Relaxed structures: W(110) on TiO2-ended SrTiO3(001) (cubic perovskite structure)

The metal film is strained to fit the substrate, and the learned potential PET-MAD placed it. DFT then relaxed the substrate's upper half and the film's two nearest planes, with the rest of the film rigid.

The substrate's slab alone (36 O, 12 Sr and 12 Ti atoms), relaxed in r2SCAN+rVV10:
60
Lattice="7.7941 0 0 0 7.7941 0 0 0 29.8909" pbc="T T F"
O 1.948 1.948 5.5
O 5.845 1.948 5.5
O 1.948 5.846 5.5
O 5.845 5.846 5.5
Sr 0.001 0.001 5.688
Sr 3.899 0.001 5.688
Sr 0.001 3.898 5.688
Sr 3.899 3.898 5.688
O 1.95 0 7.447
O 5.847 0 7.447
O 0 1.949 7.446
Ti 1.95 1.949 7.401
O 3.897 1.949 7.446
Ti 5.847 1.949 7.401
O 1.95 3.897 7.447
O 5.847 3.897 7.447
O 0 5.846 7.446
Ti 1.95 5.846 7.401
O 3.897 5.846 7.446
Ti 5.847 5.846 7.401
Sr 0 0 9.417
Sr 3.897 0 9.417
O 1.948 1.948 9.417
O 5.846 1.948 9.417
Sr 0 3.897 9.417
Sr 3.897 3.897 9.417
O 1.948 5.846 9.417
O 5.846 5.846 9.417
Ti 1.922 1.979 11.333
Ti 5.814 1.974 11.333
Ti 1.917 5.871 11.333
Ti 5.819 5.876 11.333
O 3.912 1.78 11.354
O 0.015 2.085 11.356
O 2.118 3.883 11.355
O 5.71 3.883 11.354
O 0.015 5.677 11.356
O 3.912 5.982 11.355
O 1.813 7.78 11.355
O 6.015 7.78 11.356
O 1.967 1.934 13.316
O 5.861 1.937 13.316
O 1.966 5.832 13.316
O 5.86 5.829 13.316
Sr 3.877 0.017 13.43
Sr 7.775 0.019 13.43
Sr 3.879 3.916 13.429
Sr 7.774 3.913 13.431
O 0.044 1.904 15.246
O 3.942 1.927 15.247
Ti 1.902 1.994 15.154
Ti 5.799 1.993 15.154
O 1.976 3.858 15.245
O 5.898 3.858 15.248
O 0.044 5.825 15.245
O 3.941 5.8 15.248
Ti 1.902 5.891 15.154
Ti 5.797 5.89 15.153
O 2 7.755 15.247
O 5.873 7.755 15.242

The substrate's slab alone (36 O, 12 Sr and 12 Ti atoms), relaxed in r2SCAN+rVV10:
60
Lattice="7.7941 0 0 0 7.7941 0 0 0 29.8909" pbc="T T F"
O 1.948 1.948 5.5
O 5.845 1.948 5.5
O 1.948 5.846 5.5
O 5.845 5.846 5.5
Sr 0.001 0.001 5.688
Sr 3.899 0.001 5.688
Sr 0.001 3.898 5.688
Sr 3.899 3.898 5.688
O 1.95 0 7.447
O 5.847 0 7.447
O 0 1.949 7.446
Ti 1.95 1.949 7.401
O 3.897 1.949 7.446
Ti 5.847 1.949 7.401
O 1.95 3.897 7.447
O 5.847 3.897 7.447
O 0 5.846 7.446
Ti 1.95 5.846 7.401
O 3.897 5.846 7.446
Ti 5.847 5.846 7.401
Sr 0 0 9.417
Sr 3.897 0 9.417
O 1.948 1.948 9.417
O 5.846 1.948 9.417
Sr 0 3.897 9.417
Sr 3.897 3.897 9.417
O 1.948 5.846 9.417
O 5.846 5.846 9.417
Ti 1.964 1.936 11.333
Ti 5.861 1.936 11.333
Ti 1.964 5.833 11.333
Ti 5.861 5.833 11.333
O 1.939 0.006 11.353
O 5.836 0.006 11.353
O 3.89 1.956 11.353
O 7.787 1.956 11.353
O 1.939 3.903 11.353
O 5.836 3.903 11.353
O 3.89 5.854 11.353
O 7.787 5.854 11.353
O 1.936 1.96 13.315
O 5.833 1.96 13.315
O 1.936 5.858 13.315
O 5.833 5.858 13.315
Sr 0.018 3.88 13.422
Sr 3.915 3.88 13.422
Sr 0.018 7.777 13.422
Sr 3.915 7.777 13.422
O 1.911 0.041 15.244
O 5.808 0.041 15.244
Ti 1.997 1.9 15.153
Ti 5.894 1.9 15.153
O 3.856 1.986 15.244
O 7.753 1.986 15.244
O 1.911 3.938 15.244
O 5.808 3.938 15.244
Ti 1.997 5.797 15.153
Ti 5.894 5.797 15.153
O 3.856 5.883 15.244
O 7.753 5.883 15.244

The strained film alone (36 W atoms), relaxed in r2SCAN+rVV10:
36
Lattice="7.7941 0 0 0 7.7941 0 0 0 29.8909" pbc="T T F"
W 6.242 0.693 17.516
W 1.046 1.559 17.516
W 3.644 2.425 17.516
W 6.242 3.291 17.516
W 1.046 4.157 17.516
W 3.644 5.023 17.516
W 6.242 5.889 17.516
W 1.046 6.755 17.516
W 3.644 7.621 17.516
W 2.337 0.697 19.717
W 4.936 1.563 19.717
W 7.534 2.429 19.717
W 2.337 3.295 19.717
W 4.936 4.161 19.717
W 7.534 5.027 19.717
W 2.337 5.893 19.717
W 4.936 6.759 19.717
W 7.534 7.625 19.717
W 6.233 0.696 21.987
W 1.037 1.562 21.987
W 3.635 2.428 21.987
W 6.233 3.295 21.987
W 1.037 4.16 21.987
W 3.635 5.027 21.987
W 6.233 5.893 21.987
W 1.037 6.759 21.987
W 3.635 7.625 21.987
W 2.336 0.696 24.222
W 4.934 1.562 24.222
W 7.532 2.428 24.222
W 2.336 3.295 24.222
W 4.934 4.16 24.222
W 7.532 5.027 24.222
W 2.336 5.893 24.222
W 4.934 6.758 24.222
W 7.532 7.625 24.222
